Relaxed point defects in AgCuP4 (P21)

Each is one defect in a periodic cell, named by the atoms that it adds and removes. Nearby atoms may have rearranged, and its site needn't be the most stable one. Unless it was free, the lattice is the bulk crystal's, which may come from another functional.

Cu in place of one P atom (Ag12Cu13P47, charge -3, atomic moments summing to 0.6 μB), loosely relaxed in r2SCAN:
72
Lattice="0 9.8695 0 8.9451 0 7.0298 9.0042 0 -7.1041" pbc="T T T"
Ag 9.471 2.354 -6.106
Ag 9.551 6.933 -6.053
Cu 7.173 7.619 -4.852
Cu 7.177 2.706 -4.821
P 10.354 0.435 -4.731
P 10.685 5.219 -4.668
P 9.085 3.934 -3.78
P 9.02 8.804 -3.798
P 11.743 1.338 -3.272
P 5.932 1.423 -3.325
P 5.902 6.375 -3.339
P 11.781 6.371 -3.193
P 4.551 7.906 -2.459
P 4.534 2.866 -2.404
P 10.464 2.926 -2.394
P 10.429 7.877 -2.351
Cu 7.85 0.272 -2.29
Cu 13.904 0.269 -2.349
Cu 7.793 5.202 -2.307
Cu 13.792 5.267 -2.309
P 15.01 1.938 -1.311
P 14.946 6.856 -1.264
P 2.918 1.874 -1.236
P 8.944 1.904 -1.184
P 3.044 6.842 -1.248
P 8.86 6.859 -1.184
Ag 11.578 9.689 -1.082
Ag 5.54 4.587 -0.977
Ag 11.547 4.685 -0.997
Ag 5.589 9.617 -0.999
P 13.864 3.666 -0.566
P 7.785 3.625 -0.489
P 1.815 8.496 -0.48
P 13.813 8.576 -0.526
P 7.84 8.653 -0.442
P 2.097 3.652 -0.337
P 4.115 1.078 0.433
P 16.169 1.166 0.385
P 10.077 6.06 0.449
P 16.192 6.1 0.379
P 4.349 6.261 0.355
P 10.179 1.199 0.481
Ag 6.352 2.21 0.975
Ag 12.393 2.355 0.972
Ag 12.313 7.265 1.024
P 15.056 4.381 1.118
Ag 6.281 7.551 1.134
P 15.033 9.307 1.125
P 8.891 4.376 1.225
P 2.955 9.273 1.209
P 9.05 9.34 1.224
Cu 3.576 4.435 1.343
P 7.208 5.466 2.244
Cu 3.822 7.517 2.243
P 13.475 0.496 2.281
Cu 10.074 2.754 2.286
P 13.454 5.402 2.291
Cu 9.926 7.529 2.256
P 7.549 0.576 2.424
Cu 4.165 2.302 2.404
P 5.493 4.175 2.928
P 12.112 3.89 3.207
P 12.111 8.851 3.156
P 6.191 8.946 3.266
P 8.692 6.264 3.757
P 8.945 1.465 3.867
P 7.557 2.969 4.642
Cu 10.866 0.171 4.71
P 7.522 7.866 4.668
Cu 10.965 5.083 4.802
Ag 8.593 9.634 6.038
Ag 8.706 4.577 6.122

Ag in place of one P atom (Ag13Cu12P47, charge +2), loosely relaxed in r2SCAN:
72
Lattice="0 9.8695 0 8.9451 0 7.0298 9.0042 0 -7.1041" pbc="T T T"
Ag 9.364 2.115 -6.26
Ag 9.384 7.366 -6.075
Cu 6.852 2.489 -4.936
P 10.48 5.542 -4.776
Cu 7.101 7.622 -4.834
P 10.444 0.514 -4.71
Ag 8.865 3.911 -3.913
P 9.102 8.854 -3.839
P 11.876 6.419 -3.378
P 5.856 1.342 -3.265
P 11.866 1.456 -3.288
P 5.893 6.394 -3.319
Cu 13.845 0.196 -2.404
P 4.531 2.902 -2.396
P 10.549 2.921 -2.369
Cu 13.853 5.149 -2.382
P 4.535 7.86 -2.384
P 10.519 7.889 -2.426
Cu 7.891 0.236 -2.313
Cu 7.532 5.393 -2.044
P 14.885 1.887 -1.32
P 14.942 6.804 -1.297
P 2.947 1.908 -1.218
P 9.01 1.867 -1.225
P 2.993 6.811 -1.204
P 8.967 6.864 -1.212
Ag 11.578 9.697 -1.09
Ag 11.611 4.652 -0.961
Ag 5.598 9.631 -1.004
Ag 5.486 4.461 -0.765
P 13.774 8.51 -0.552
P 1.813 3.643 -0.47
P 7.872 3.639 -0.547
P 13.843 3.633 -0.509
P 1.883 8.571 -0.475
P 7.852 8.595 -0.488
P 16.09 1.074 0.313
P 4.16 1.171 0.444
P 10.163 6.089 0.445
P 16.198 6.093 0.361
P 10.162 1.148 0.48
P 4.192 6.114 0.48
Ag 12.39 7.104 0.917
Ag 6.393 2.28 1
Ag 12.383 2.295 1.006
Ag 6.423 7.218 0.986
P 14.963 9.251 1.11
P 2.987 4.419 1.219
P 9.034 4.355 1.167
P 15.102 4.378 1.156
P 3.035 9.337 1.217
P 9.045 9.282 1.202
P 13.408 0.415 2.318
P 7.464 0.469 2.334
Cu 4.069 2.692 2.262
Cu 10.073 2.672 2.286
P 7.457 5.398 2.33
P 13.482 5.375 2.319
Cu 10.115 7.602 2.262
Cu 4.165 7.701 2.283
P 6.081 3.885 3.206
P 12.103 3.887 3.215
P 6.118 8.831 3.229
P 12.056 8.774 3.214
P 8.827 1.402 3.784
P 8.859 6.327 3.759
P 7.463 2.918 4.641
P 7.51 7.845 4.642
Cu 10.878 0.22 4.711
Cu 10.874 5.151 4.722
Ag 8.556 4.709 5.944
Ag 8.598 9.627 5.956

Ag in place of one P atom (Ag13Cu12P47, charge -2), loosely relaxed in r2SCAN:
72
Lattice="0 9.8695 0 8.9451 0 7.0298 9.0042 0 -7.1041" pbc="T T T"
Ag 9.457 2.376 -6.077
Ag 9.521 6.975 -6.018
Cu 7.15 7.641 -4.856
Cu 7.149 2.681 -4.838
P 10.351 0.447 -4.749
P 10.611 5.201 -4.684
P 9.036 3.942 -3.763
P 9.047 8.787 -3.836
P 5.898 1.413 -3.341
P 5.921 6.369 -3.335
P 11.799 6.359 -3.259
P 11.694 1.328 -3.244
Cu 13.86 0.273 -2.399
P 4.511 2.881 -2.426
P 10.441 2.945 -2.388
P 4.56 7.879 -2.448
P 10.456 7.865 -2.383
Cu 7.856 0.249 -2.331
Cu 7.742 5.195 -2.28
Cu 13.822 5.232 -2.329
P 2.872 1.816 -1.375
P 14.901 1.929 -1.272
P 14.952 6.859 -1.278
P 8.921 1.903 -1.199
P 3.064 6.818 -1.201
P 8.869 6.853 -1.218
Ag 11.55 4.747 -1.064
Ag 11.555 9.678 -1.09
Ag 5.574 9.666 -1.027
Ag 5.494 4.593 -0.916
P 1.817 3.519 -0.653
P 13.805 8.578 -0.563
P 7.78 3.638 -0.487
P 13.804 3.67 -0.524
P 1.81 8.476 -0.467
P 7.833 8.636 -0.479
P 4.056 1.149 0.389
P 16.157 1.166 0.359
P 10.096 6.096 0.428
P 16.18 6.11 0.375
P 10.157 1.191 0.462
P 4.289 6.254 0.457
Ag 6.286 2.24 0.914
Ag 12.367 2.348 1.017
Ag 12.349 7.219 0.962
Ag 6.335 7.415 1.029
P 15.052 4.378 1.118
P 15.024 9.309 1.091
Ag 3.447 4.07 1.175
P 8.957 4.388 1.189
P 2.972 9.306 1.202
P 9.029 9.343 1.197
Cu 10.002 7.598 2.244
P 7.436 0.531 2.342
P 13.452 0.468 2.263
Cu 10.045 2.742 2.264
P 7.358 5.442 2.318
P 13.473 5.41 2.285
Cu 3.982 7.654 2.326
Cu 4.356 2.169 2.636
P 12.143 8.762 3.109
P 5.976 3.922 3.248
P 12.107 3.925 3.186
P 6.116 8.882 3.241
P 8.792 1.498 3.771
P 8.792 6.331 3.763
P 7.421 2.998 4.645
Cu 10.958 0.013 4.689
Cu 10.901 5.164 4.721
P 7.517 7.894 4.657
Ag 8.612 9.767 5.906
Ag 8.583 4.717 5.969

Ag in place of one P atom (Ag13Cu12P47, charge -4), loosely relaxed in r2SCAN:
72
Lattice="0 9.8695 0 8.9451 0 7.0298 9.0042 0 -7.1041" pbc="T T T"
Ag 9.41 2.247 -6.217
Ag 9.515 6.781 -6.208
Cu 7.203 7.606 -4.912
P 10.238 0.384 -4.758
Cu 7.166 2.739 -4.85
P 10.579 5.196 -4.685
P 8.919 8.785 -3.792
P 8.991 3.965 -3.746
P 5.961 1.422 -3.357
P 5.973 6.336 -3.354
P 11.754 6.389 -3.277
P 11.547 1.224 -3.242
P 4.618 7.843 -2.461
Cu 13.884 0.195 -2.393
P 4.537 2.832 -2.41
P 10.397 2.938 -2.411
P 10.394 7.872 -2.403
Cu 7.791 0.303 -2.267
Cu 13.728 5.241 -2.349
Cu 7.765 5.214 -2.215
P 2.879 1.777 -1.372
P 14.83 1.96 -1.356
P 15.017 6.826 -1.386
P 3.148 6.766 -1.178
P 8.868 6.888 -1.172
P 8.88 1.98 -1.149
Ag 11.496 4.754 -1.068
Ag 11.538 9.662 -1.089
Ag 5.497 4.56 -0.918
Ag 5.555 9.526 -0.89
P 1.872 3.518 -0.615
P 13.852 8.539 -0.621
P 13.73 3.679 -0.537
P 1.794 8.39 -0.496
P 7.812 3.725 -0.367
P 7.829 8.665 -0.429
P 16.103 1.233 0.303
P 16.16 6.067 0.318
P 4.011 1.05 0.398
P 10.157 6.189 0.43
P 10.168 1.24 0.452
P 4.378 6.266 0.491
Ag 12.435 7.162 0.889
Ag 12.383 2.318 1.047
Ag 6.206 2.353 0.974
P 15.084 9.303 1.027
P 15.012 4.365 1.082
Ag 3.49 4.083 1.237
Ag 6.488 7.275 1.182
P 2.902 9.241 1.209
P 9.038 9.427 1.205
P 9.022 4.515 1.306
P 13.532 0.447 2.243
Cu 10.214 7.85 2.219
P 7.388 0.572 2.307
Cu 10.072 2.769 2.272
P 13.475 5.386 2.314
Cu 4.036 7.683 2.358
Cu 4.187 1.984 2.642
P 7.589 5.479 2.609
P 5.466 3.764 3.147
P 12.231 8.759 3.093
P 12.109 3.905 3.234
P 6.199 8.863 3.26
P 8.62 1.697 3.71
P 9.139 6.57 3.745
P 7.151 3.189 4.435
P 7.68 7.953 4.695
Cu 11.085 9.779 4.733
Cu 10.853 5.176 4.753
Ag 8.666 0.144 5.767
Ag 8.562 4.509 6.017

Ag in place of one P atom (Ag13Cu12P47, charge +1, atomic moments summing to 0.6 μB), loosely relaxed in r2SCAN:
72
Lattice="0 9.8695 0 8.9451 0 7.0298 9.0042 0 -7.1041" pbc="T T T"
Ag 9.367 2.118 -6.254
Ag 9.394 7.381 -6.093
Cu 6.861 2.49 -4.929
P 10.484 5.562 -4.795
Cu 7.106 7.624 -4.841
P 10.453 0.505 -4.712
Ag 8.867 3.928 -3.933
P 9.105 8.848 -3.838
P 11.89 6.419 -3.372
P 5.852 1.33 -3.272
P 11.859 1.444 -3.283
P 5.905 6.4 -3.32
Cu 13.847 0.198 -2.397
P 4.537 2.896 -2.403
P 10.522 2.905 -2.377
Cu 13.839 5.15 -2.384
P 4.533 7.858 -2.388
P 10.528 7.88 -2.428
Cu 7.887 0.219 -2.305
Cu 7.524 5.39 -2.029
P 14.882 1.891 -1.318
P 14.94 6.8 -1.295
P 2.953 1.912 -1.214
P 8.995 1.859 -1.224
P 2.987 6.818 -1.209
P 8.971 6.861 -1.213
Ag 11.579 9.68 -1.077
Ag 11.593 4.652 -0.996
Ag 5.595 9.627 -1.001
Ag 5.481 4.453 -0.764
P 13.78 8.512 -0.554
P 1.826 3.648 -0.464
P 7.864 3.635 -0.539
P 13.834 3.635 -0.509
P 1.891 8.59 -0.495
P 7.853 8.585 -0.48
P 16.088 1.083 0.316
P 10.166 6.091 0.444
P 16.198 6.094 0.365
P 10.161 1.138 0.477
P 4.164 1.181 0.452
P 4.192 6.114 0.468
Ag 12.4 7.103 0.931
Ag 6.393 2.279 1.017
Ag 12.377 2.301 1.002
Ag 6.415 7.21 0.98
P 14.969 9.254 1.107
P 2.997 4.427 1.228
P 9.038 4.358 1.162
P 15.099 4.377 1.155
P 3.039 9.337 1.203
P 9.044 9.282 1.211
P 13.402 0.416 2.306
P 7.462 0.463 2.344
Cu 4.058 2.701 2.273
Cu 10.064 2.671 2.276
P 7.457 5.396 2.329
P 13.488 5.374 2.327
Cu 10.118 7.602 2.265
Cu 4.158 7.699 2.276
P 6.084 3.887 3.215
P 12.106 3.883 3.213
P 6.111 8.825 3.233
P 12.056 8.785 3.215
P 8.832 1.406 3.785
P 8.856 6.328 3.756
P 7.467 2.919 4.648
P 7.507 7.844 4.646
Cu 10.875 0.229 4.715
Cu 10.88 5.15 4.721
Ag 8.565 4.709 5.951
Ag 8.589 9.631 5.965

Ag in place of one P atom (Ag13Cu12P47, charge -1, atomic moments summing to 0.6 μB), loosely relaxed in r2SCAN:
72
Lattice="0 9.8695 0 8.9451 0 7.0298 9.0042 0 -7.1041" pbc="T T T"
Ag 9.461 2.357 -6.083
Ag 9.504 6.987 -6.032
Cu 7.148 7.647 -4.854
Cu 7.156 2.688 -4.833
P 10.372 0.441 -4.742
P 10.584 5.21 -4.692
P 9.042 3.934 -3.764
P 9.053 8.787 -3.843
P 5.903 1.418 -3.338
P 11.797 6.347 -3.266
P 5.927 6.371 -3.33
P 11.708 1.33 -3.236
Cu 13.865 0.273 -2.394
P 4.514 2.886 -2.435
P 10.448 2.943 -2.386
P 4.568 7.886 -2.44
P 10.458 7.863 -2.39
Cu 7.867 0.241 -2.333
Cu 7.75 5.194 -2.286
Cu 13.812 5.236 -2.322
P 2.884 1.827 -1.362
P 14.898 1.931 -1.262
P 14.943 6.863 -1.276
P 8.926 1.897 -1.203
P 3.046 6.828 -1.227
P 8.876 6.851 -1.222
Ag 11.546 4.743 -1.052
Ag 11.557 9.671 -1.088
Ag 5.578 9.685 -1.034
Ag 5.508 4.596 -0.93
P 1.803 3.527 -0.665
P 13.807 8.587 -0.559
P 7.789 3.635 -0.496
P 13.799 3.674 -0.517
P 1.808 8.486 -0.459
P 7.827 8.627 -0.479
P 4.063 1.158 0.413
P 16.157 1.174 0.368
P 10.099 6.101 0.431
P 16.166 6.115 0.379
P 4.263 6.211 0.428
P 10.158 1.185 0.459
Ag 6.296 2.251 0.918
Ag 12.361 2.347 1.015
Ag 12.349 7.228 0.967
Ag 6.342 7.373 1.026
P 15.047 4.382 1.125
P 15.027 9.314 1.094
Ag 3.417 4.035 1.186
P 8.96 4.388 1.181
P 2.984 9.295 1.203
P 9.024 9.342 1.197
P 7.428 0.527 2.338
P 13.459 0.477 2.265
Cu 10.04 2.735 2.259
P 7.367 5.438 2.32
P 13.472 5.421 2.291
Cu 3.997 7.603 2.296
Cu 10.011 7.603 2.25
Cu 4.384 2.168 2.66
P 12.146 8.78 3.121
P 12.104 3.927 3.179
P 6.105 8.875 3.237
P 5.982 3.934 3.265
P 8.777 1.504 3.764
P 8.794 6.337 3.762
Cu 10.954 0.024 4.693
P 7.417 2.996 4.654
Cu 10.891 5.166 4.709
P 7.51 7.896 4.657
Ag 8.604 9.778 5.895
Ag 8.571 4.727 5.975

Ag in place of one P atom (Ag13Cu12P47, charge -3, atomic moments summing to 0.5 μB), loosely relaxed in r2SCAN:
72
Lattice="0 9.8695 0 8.9451 0 7.0298 9.0042 0 -7.1041" pbc="T T T"
Ag 9.423 2.282 -6.184
Ag 9.521 6.82 -6.153
Cu 7.198 7.616 -4.902
P 10.285 0.419 -4.75
Cu 7.164 2.719 -4.833
P 10.603 5.186 -4.687
P 9.008 3.962 -3.75
P 8.969 8.794 -3.814
P 5.948 6.357 -3.353
P 5.929 1.419 -3.347
P 11.768 6.377 -3.27
P 11.616 1.276 -3.243
P 4.581 7.856 -2.464
Cu 13.875 0.213 -2.392
P 4.526 2.855 -2.407
P 10.413 2.945 -2.4
Cu 13.771 5.238 -2.35
P 10.417 7.877 -2.397
Cu 7.814 0.298 -2.305
Cu 7.75 5.218 -2.243
P 2.882 1.793 -1.358
P 14.846 1.937 -1.304
P 14.985 6.839 -1.338
P 8.898 1.949 -1.17
P 3.099 6.791 -1.191
P 8.865 6.881 -1.194
Ag 11.52 4.759 -1.077
Ag 11.543 9.677 -1.087
Ag 5.559 9.579 -0.96
Ag 5.493 4.594 -0.926
P 1.879 3.527 -0.598
P 13.829 8.553 -0.588
P 13.754 3.674 -0.528
P 1.791 8.427 -0.468
P 7.837 8.671 -0.465
P 7.789 3.689 -0.429
P 16.125 1.202 0.335
P 16.166 6.078 0.339
P 4.041 1.084 0.4
P 10.125 6.138 0.423
P 10.159 1.225 0.463
P 4.331 6.274 0.472
Ag 12.396 7.175 0.913
Ag 6.244 2.317 0.955
Ag 12.37 2.331 1.044
P 15.026 4.367 1.099
Ag 6.398 7.383 1.079
P 15.056 9.304 1.061
P 2.926 9.273 1.217
P 9.033 9.391 1.201
Ag 3.536 4.084 1.251
P 8.972 4.46 1.25
Cu 10.12 7.724 2.218
P 13.492 0.455 2.253
P 7.406 0.551 2.323
Cu 10.052 2.767 2.277
P 13.472 5.395 2.302
P 7.458 5.522 2.426
Cu 4.004 7.677 2.352
Cu 4.295 2.047 2.659
P 12.181 8.75 3.089
P 5.743 3.855 3.174
P 12.109 3.911 3.218
P 6.16 8.867 3.251
P 8.692 1.599 3.745
P 8.981 6.452 3.746
P 7.269 3.065 4.556
Cu 10.865 5.164 4.739
P 7.604 7.919 4.679
Cu 11.07 9.799 4.739
Ag 8.654 0.037 5.826
Ag 8.582 4.574 6.007

P in place of one Cu atom (Ag12Cu11P49, charge +2), loosely relaxed in r2SCAN:
72
Lattice="0 9.8695 0 8.9451 0 7.0298 9.0042 0 -7.1041" pbc="T T T"
Ag 9.359 2.252 -6.07
Ag 9.401 7.101 -6.12
P 10.301 0.362 -4.756
Cu 7.053 2.673 -4.807
Cu 7.097 7.615 -4.821
P 10.446 5.343 -4.713
P 9.078 3.844 -3.846
P 8.987 8.748 -3.827
P 11.673 1.213 -3.264
P 5.87 1.397 -3.267
P 11.836 6.317 -3.303
P 5.885 6.351 -3.278
Cu 13.829 0.242 -2.397
P 4.529 2.921 -2.383
P 10.472 2.909 -2.409
Cu 13.905 5.163 -2.388
P 10.458 7.837 -2.442
P 4.545 7.869 -2.359
Cu 7.846 0.218 -2.288
Cu 7.907 5.152 -2.323
P 2.898 1.904 -1.257
P 14.902 1.941 -1.321
P 14.937 6.853 -1.296
P 8.912 1.902 -1.211
P 3 6.787 -1.193
P 8.93 6.823 -1.213
Ag 5.606 4.706 -1.059
Ag 11.597 4.755 -1.137
Ag 11.539 9.551 -1.035
Ag 5.583 9.69 -0.954
P 13.823 8.605 -0.574
P 1.737 3.595 -0.529
P 7.845 3.668 -0.462
P 13.793 3.658 -0.547
P 1.824 8.514 -0.487
P 7.829 8.576 -0.481
P 10.168 1.159 0.419
P 16.086 1.188 0.378
P 10.209 6.121 0.408
P 16.095 6.111 0.399
P 4.01 1.146 0.494
P 4.215 6.045 0.492
Ag 12.401 7.231 0.922
Ag 12.39 2.283 0.972
P 2.941 4.337 1.107
P 14.989 4.376 1.138
Ag 6.405 7.277 1.085
P 15.001 9.313 1.127
Ag 6.384 2.42 1.15
P 9.104 4.404 1.187
P 2.941 9.212 1.245
P 9.034 9.32 1.175
P 7.448 0.5 2.336
P 13.426 0.46 2.323
P 3.925 2.568 2.257
Cu 10.094 2.677 2.25
P 13.425 5.421 2.323
Cu 4.063 7.566 2.3
Cu 10.163 7.71 2.259
P 7.63 5.533 2.373
P 12.083 3.888 3.207
P 6.3 4.067 3.226
P 6.116 8.844 3.238
P 12.094 8.819 3.229
P 8.859 1.427 3.761
P 8.983 6.472 3.793
Cu 10.844 0.199 4.705
P 7.546 2.958 4.672
Cu 10.858 5.151 4.714
P 7.528 7.911 4.683
Ag 8.536 4.805 5.997
Ag 8.564 9.731 6.013

P in place of one Cu atom (Ag12Cu11P49, charge -2), loosely relaxed in r2SCAN:
72
Lattice="0 9.8695 0 8.9451 0 7.0298 9.0042 0 -7.1041" pbc="T T T"
Ag 9.433 7.157 -6.209
Ag 9.478 2.296 -5.932
Cu 7.153 7.567 -4.865
P 10.518 0.356 -4.751
Cu 7.101 2.709 -4.823
P 10.468 5.395 -4.803
P 9.031 8.79 -3.885
P 8.97 4.066 -3.817
P 5.866 6.329 -3.378
P 11.824 6.411 -3.376
P 12.052 0.726 -3.303
P 5.895 1.409 -3.326
P 12.178 2.795 -3.085
P 4.534 7.822 -2.485
Cu 14.045 0.035 -2.361
Cu 7.91 0.288 -2.361
P 4.519 2.896 -2.433
Cu 13.888 5.19 -2.431
P 10.413 7.84 -2.443
Cu 7.696 5.253 -2.295
P 10.352 3.405 -2.218
P 2.961 1.861 -1.25
P 14.949 1.857 -1.335
P 8.957 1.98 -1.27
P 2.978 6.795 -1.305
P 14.968 6.813 -1.297
P 8.837 6.87 -1.228
Ag 5.582 9.601 -1.172
Ag 5.519 4.622 -0.981
Ag 11.669 5.205 -1.012
Ag 11.568 9.556 -1.033
P 13.719 3.583 -0.662
P 1.854 8.526 -0.604
P 13.878 8.536 -0.525
P 7.786 8.647 -0.52
P 1.897 3.601 -0.437
P 7.741 3.627 -0.438
P 4.202 1.07 0.337
P 10.168 1.183 0.376
P 16.181 1.186 0.371
P 16.123 6.029 0.381
P 4.146 6.095 0.411
P 10.04 6.233 0.48
Ag 12.397 2.228 0.922
Ag 12.358 7.228 0.95
Ag 6.387 7.19 0.995
P 14.959 4.311 1.067
P 9.052 4.387 1.148
P 3.024 9.247 1.087
P 15.087 9.298 1.118
P 8.989 9.395 1.147
Ag 6.126 2.437 1.206
P 3.134 4.312 1.236
Cu 10.099 2.685 2.204
Cu 4.064 7.595 2.201
Cu 10.049 7.744 2.246
P 7.401 0.522 2.329
P 13.48 0.453 2.257
P 13.407 5.363 2.254
P 7.571 5.454 2.366
P 12.096 8.84 3.14
P 12.071 3.849 3.174
P 6.229 3.989 3.235
P 6.209 8.732 3.187
P 8.852 1.435 3.725
P 8.981 6.365 3.778
Cu 10.838 0.216 4.65
P 7.542 2.946 4.674
Cu 10.866 5.09 4.715
P 7.575 7.835 4.65
Ag 8.576 9.685 5.984
Ag 8.623 4.661 6.084

P in place of one Cu atom (Ag12Cu11P49, charge -4), loosely relaxed in r2SCAN:
72
Lattice="0 9.8695 0 8.9451 0 7.0298 9.0042 0 -7.1041" pbc="T T T"
Ag 9.485 7.065 -6.154
Ag 9.491 2.298 -6.053
Cu 7.151 7.587 -4.86
Cu 7.16 2.678 -4.821
P 10.568 5.324 -4.759
P 10.442 0.41 -4.7
P 9.129 3.908 -3.786
P 8.973 8.803 -3.843
P 12.541 3.101 -3.667
P 5.846 1.421 -3.363
P 5.853 6.328 -3.377
P 11.879 6.331 -3.325
P 11.805 1.082 -3.116
P 10.68 2.983 -2.456
P 4.499 7.865 -2.53
P 4.495 2.918 -2.445
Cu 13.827 5.115 -2.426
P 10.408 7.862 -2.448
Cu 13.88 0.116 -2.339
Cu 7.787 0.254 -2.334
Cu 7.871 5.14 -2.301
P 2.934 1.883 -1.276
P 14.953 1.878 -1.341
P 8.823 1.951 -1.273
P 14.952 6.781 -1.317
P 2.98 6.875 -1.28
P 8.849 6.878 -1.255
Ag 5.559 4.751 -1.122
Ag 5.517 9.569 -1.135
Ag 11.504 9.541 -0.965
Ag 11.569 4.835 -0.948
P 13.827 3.614 -0.602
P 13.855 8.532 -0.565
P 1.979 3.63 -0.46
P 1.841 8.576 -0.519
P 7.72 8.591 -0.485
P 7.718 3.638 -0.408
P 4.203 1.094 0.353
P 10.035 1.187 0.368
P 16.167 1.155 0.366
P 4.152 6.122 0.397
P 16.145 6.051 0.369
P 10.076 6.193 0.421
Ag 12.328 2.234 0.814
Ag 12.362 7.163 0.863
Ag 6.344 7.16 1.035
P 15.014 4.325 1.111
P 15.038 9.295 1.106
P 9.035 4.405 1.156
P 3.05 9.33 1.198
P 8.933 9.358 1.156
Ag 6.081 2.468 1.255
P 3.307 4.28 1.413
P 13.424 0.481 2.207
Cu 10.098 2.7 2.203
P 13.413 5.374 2.246
Cu 4.026 7.604 2.244
Cu 10.097 7.753 2.198
P 7.379 0.532 2.352
P 7.603 5.497 2.4
P 12.051 8.859 3.116
P 12.019 3.885 3.196
P 6.109 8.806 3.222
P 6.294 4.014 3.264
P 8.881 1.421 3.732
P 9.003 6.456 3.774
P 7.538 7.865 4.647
Cu 10.837 0.204 4.675
P 7.605 2.939 4.682
Cu 10.853 5.145 4.754
Ag 8.582 9.648 6.026
Ag 8.661 4.593 6.173

P in place of one Cu atom (Ag12Cu11P49, charge +1, atomic moments summing to 0.5 μB), loosely relaxed in r2SCAN:
72
Lattice="0 9.8695 0 8.9451 0 7.0298 9.0042 0 -7.1041" pbc="T T T"
Ag 9.393 2.254 -6.067
Ag 9.432 7.068 -6.137
Cu 7.077 2.68 -4.81
Cu 7.118 7.613 -4.838
P 10.294 0.34 -4.715
P 10.503 5.32 -4.738
P 9.122 3.837 -3.85
P 8.977 8.712 -3.816
P 5.881 1.41 -3.27
P 11.852 6.311 -3.308
P 5.887 6.367 -3.296
P 11.655 1.119 -3.202
Cu 13.838 0.222 -2.367
P 4.532 2.932 -2.384
P 10.493 2.87 -2.406
Cu 13.898 5.164 -2.375
P 10.452 7.807 -2.432
P 4.551 7.908 -2.393
Cu 7.847 0.21 -2.281
Cu 7.922 5.137 -2.329
P 2.894 1.921 -1.26
P 14.909 1.934 -1.313
P 14.936 6.851 -1.287
P 8.914 1.897 -1.203
P 3 6.838 -1.235
P 8.92 6.811 -1.203
Ag 5.608 4.743 -1.092
Ag 11.586 4.739 -1.135
Ag 11.527 9.528 -1.013
Ag 5.574 9.704 -0.951
P 13.827 8.595 -0.555
P 1.772 3.628 -0.529
P 7.827 3.652 -0.458
P 13.798 3.653 -0.543
P 1.819 8.537 -0.496
P 7.819 8.57 -0.47
P 10.159 1.153 0.436
P 16.104 1.19 0.38
P 4.21 6.115 0.43
P 10.198 6.106 0.413
P 16.106 6.109 0.4
P 4.001 1.162 0.5
Ag 12.393 7.226 0.933
Ag 12.376 2.302 0.979
P 3.041 4.357 1.077
P 14.998 4.373 1.137
Ag 6.39 7.268 1.088
P 15.015 9.316 1.128
Ag 6.346 2.425 1.175
P 9.081 4.397 1.193
P 2.922 9.231 1.247
P 9.021 9.319 1.188
P 7.431 0.501 2.341
P 13.444 0.482 2.308
P 3.795 2.557 2.25
Cu 10.077 2.678 2.261
P 13.429 5.419 2.314
Cu 4.039 7.581 2.281
Cu 10.153 7.704 2.26
P 7.608 5.525 2.384
P 12.087 3.895 3.201
P 6.282 4.056 3.238
P 6.108 8.84 3.239
P 12.102 8.839 3.196
P 8.845 1.428 3.769
P 8.973 6.469 3.793
Cu 10.847 0.211 4.688
P 7.544 2.966 4.682
Cu 10.867 5.169 4.709
P 7.521 7.91 4.681
Ag 8.555 4.808 5.998
Ag 8.569 9.733 6.003

P in place of one Cu atom (Ag12Cu11P49, charge -1, atomic moments summing to 0.6 μB), loosely relaxed in r2SCAN:
72
Lattice="0 9.8695 0 8.9451 0 7.0298 9.0042 0 -7.1041" pbc="T T T"
Ag 9.417 7.178 -6.205
Ag 9.47 2.295 -5.965
Cu 7.138 7.577 -4.855
Cu 7.099 2.679 -4.826
P 10.462 5.418 -4.815
P 10.487 0.367 -4.736
P 8.942 4.09 -3.859
P 9.036 8.783 -3.878
P 5.865 6.338 -3.359
P 11.825 6.387 -3.365
P 12.076 0.731 -3.299
P 5.88 1.406 -3.322
P 12.175 2.789 -3.156
P 4.528 7.83 -2.47
Cu 14.052 0.035 -2.354
Cu 7.892 0.268 -2.368
P 4.518 2.904 -2.43
Cu 13.887 5.172 -2.425
P 10.431 7.84 -2.443
P 10.304 3.357 -2.308
Cu 7.711 5.259 -2.295
P 2.961 1.864 -1.251
P 14.952 1.868 -1.327
P 8.929 1.962 -1.283
P 2.976 6.809 -1.276
P 14.97 6.807 -1.301
P 8.856 6.869 -1.224
Ag 5.58 9.604 -1.16
Ag 5.526 4.631 -0.982
Ag 11.647 5.093 -1.022
Ag 11.587 9.541 -1.019
P 13.772 3.61 -0.608
P 1.846 8.547 -0.578
P 1.894 3.608 -0.455
P 13.884 8.533 -0.528
P 7.792 8.638 -0.519
P 7.749 3.632 -0.447
P 4.206 1.083 0.344
P 10.17 1.188 0.359
P 16.173 1.177 0.374
P 16.127 6.044 0.383
P 4.157 6.101 0.424
P 10.065 6.207 0.466
Ag 12.393 2.255 0.936
Ag 12.362 7.215 0.935
Ag 6.398 7.188 0.999
P 14.977 4.321 1.098
P 9.051 4.381 1.149
P 3.039 9.261 1.101
P 15.071 9.301 1.128
P 8.998 9.389 1.141
Ag 6.134 2.44 1.204
P 3.118 4.328 1.212
Cu 10.097 2.684 2.206
Cu 4.078 7.597 2.224
Cu 10.066 7.729 2.229
P 7.412 0.521 2.326
P 13.458 0.454 2.262
P 13.412 5.377 2.267
P 7.574 5.45 2.369
P 12.084 8.835 3.149
P 12.068 3.866 3.181
P 6.231 3.983 3.232
P 6.214 8.736 3.185
P 8.855 1.433 3.726
P 8.985 6.372 3.77
P 7.58 7.833 4.649
Cu 10.832 0.219 4.657
P 7.548 2.947 4.673
Cu 10.861 5.116 4.717
Ag 8.569 9.683 5.985
Ag 8.618 4.666 6.09
